Relaxed structures from a DFT study of an interstitial O2 molecule in amorphous In-Ga oxide (In:Ga = 3:1)

They can include metastable forms and reference structures, such as a clean host or a free molecule. Learned potentials proposed many of the starting structures, and made any amorphous part.

A periodic cell (Ga18In54O110, charge -2), relaxed in HSE06:
182
Lattice="13.3473 0 0 0 13.3473 0 0 0 13.3473" pbc="T T T"
O 11.174 6.409 0
O 8.597 3.023 0.119
In 10.128 4.452 0.062
In 8.687 12.036 0.13
In 8.014 6.976 0.242
O 3.651 4.871 0.307
O 10.403 0.084 0.363
Ga 5.554 5.177 0.509
O 7.369 0.491 0.611
In 10.443 9.387 0.801
In 0.098 10.61 0.849
O 4.457 0.691 0.928
O 1.898 1.752 0.884
In 3.828 2.721 0.864
O 5.851 3.411 0.941
In 3.036 9.169 1.121
O 7.115 10.986 1.1
In 1.984 5.857 1.223
O 11.574 3.805 1.486
O 9.037 5.704 1.499
O 6.234 6.573 1.454
O 0.127 6.796 1.491
In 2.589 13.129 1.513
In 0.062 2.486 1.624
O 8.899 8.483 1.845
In 7.502 2.267 1.912
O 9.63 11.453 1.948
O 5.041 9.359 1.983
O 3.243 11.168 1.977
O 11.867 9.868 2.246
O 3.163 7.226 2.281
O 1.221 9.369 2.303
O 0.754 12.197 2.339
Ga 10.448 13.196 2.273
O 1.054 4.366 2.436
O 11.873 1.23 2.471
In 12.458 5.262 2.801
Ga 9.502 6.963 2.787
O 9.162 1.073 2.87
In 8.063 10.282 2.87
O 3.659 3.01 2.985
In 5.056 11.277 3.027
In 5.499 7.568 3.08
In 12.944 8.198 3.062
O 11.266 6.943 3.153
In 10.395 2.707 3.277
O 8.43 3.658 3.251
O 0.992 1.843 3.496
O 3.876 13.253 3.499
O 6.33 1.579 3.586
Ga 4.524 1.623 3.738
In 1.856 10.859 3.686
O 6.857 11.795 3.776
O 11.417 12.373 3.76
In 13.184 0.203 3.857
Ga 11.34 10.578 3.939
Ga 7.592 5.087 4.049
O 6.851 8.928 3.955
O 5.828 5.626 4.082
In 1.981 3.475 4.237
O 11.833 3.837 4.215
In 2.417 7.118 4.223
O 0.404 6.591 4.323
O 8.469 6.712 4.251
O 9.627 9.971 4.36
O 12.694 9.544 4.714
O 3.813 10.898 4.746
In 7.12 0.18 4.905
O 4.282 7.75 4.921
O 1.993 9.095 5.046
O 2.828 5.24 5.104
O 1.441 12.464 5.07
O 3.878 1.697 5.558
O 10.109 2.169 5.644
In 3.567 12.863 5.635
In 7.534 8.174 5.714
O 12.474 0.812 5.812
O 7.894 4.564 5.784
Ga 3.939 9.386 5.792
In 4.757 5.721 5.895
Ga 9.302 10.957 5.862
O 8.758 12.697 5.859
O 0.739 3.629 6.115
Ga 8.579 2.967 6.202
In 12.037 3.032 6.162
Ga 0.507 9.215 6.153
In 0.253 5.758 6.277
O 5.586 12.803 6.274
O 7.2 1.757 6.448
O 10.984 11.315 6.413
O 5.7 9.553 6.533
In 10.628 0.154 6.586
O 11.605 5.358 6.625
O 6.3 6.9 6.856
O 8.236 9.951 6.944
In 0.48 12.748 6.903
In 5.034 2.243 7.159
O 8.949 7.179 7.241
O 0.479 7.686 7.16
O 0.37 10.629 7.279
O 5.405 4.281 7.37
In 6.471 11.307 7.457
In 7.698 5.473 7.635
Ga 10.688 6.567 7.598
O 3.302 9.35 7.558
O 2.696 12.424 7.706
O 3.801 6.5 7.76
O 0.997 1.156 7.99
O 8.703 3.526 8.014
O 11.254 8.298 8.079
O 0.918 5.262 8.222
In 5.149 8.304 8.191
In 11.837 10.683 8.227
O 12.154 12.778 8.21
O 11.895 2.708 8.315
In 1.325 3.242 8.316
O 9.704 0.734 8.411
In 7.795 1.449 8.575
O 3.231 2.3 8.625
Ga 3.24 10.843 8.63
In 8.962 8.892 8.684
Ga 2.278 6.347 8.778
O 5.818 1.503 8.882
Ga 2.485 0.489 9.013
O 5.04 11.082 8.988
O 7.424 12.524 8.983
In 4.904 5.247 9.232
O 10.29 5.614 9.187
In 13.068 8.007 9.191
O 6.952 8.778 9.23
O 10.059 10.676 9.399
In 12.687 1.008 9.465
In 10.328 3.506 9.453
O 6.984 5.832 9.561
O 1.629 7.648 9.84
O 2.938 4.992 9.915
In 9.556 12.605 9.883
O 12.719 9.926 10.021
O 4.586 7.499 10.136
O 2.514 10.378 10.231
O 3.796 0.151 10.273
In 5.732 12.557 10.321
O 1.094 13.305 10.35
O 8.481 2.631 10.443
O 0.544 2.666 10.358
In 4.572 2.103 10.514
O 9.621 8.178 10.49
O 5.484 3.901 10.689
O 11.244 0.308 10.824
Ga 10.35 6.528 10.847
O 12.186 7.017 10.849
In 6.538 7.564 10.872
In 7.45 4.393 11.111
In 11.042 9.593 11.206
In 2.838 8.508 11.294
O 11.141 3.705 11.447
In 1.295 11.461 11.491
O 6.072 1.032 11.634
O 8.47 12.9 11.568
Ga 12.854 3.29 11.777
In 2.425 4.721 11.837
O 9.111 5.478 11.774
O 3.143 2.675 11.999
In 1.658 1.185 12.101
In 8.193 1.476 12.194
O 5.611 11.753 12.278
O 6.507 5.815 12.365
O 7.262 8.554 12.482
Ga 11.81 0.097 12.567
O 1.873 6.803 12.557
O 9.831 10.516 12.561
O 0.582 4.411 12.739
O 12.856 11.919 12.653
O 12.94 1.643 12.798
In 13.106 7.189 12.752
O 4.22 8.779 12.771
O 2.242 12.717 12.846
O 10.226 7.435 12.947
O 1.63 9.782 12.87
O 12.275 9.13 13.006
Ga 5.729 0.019 13.193
In 5.878 9.877 13.294
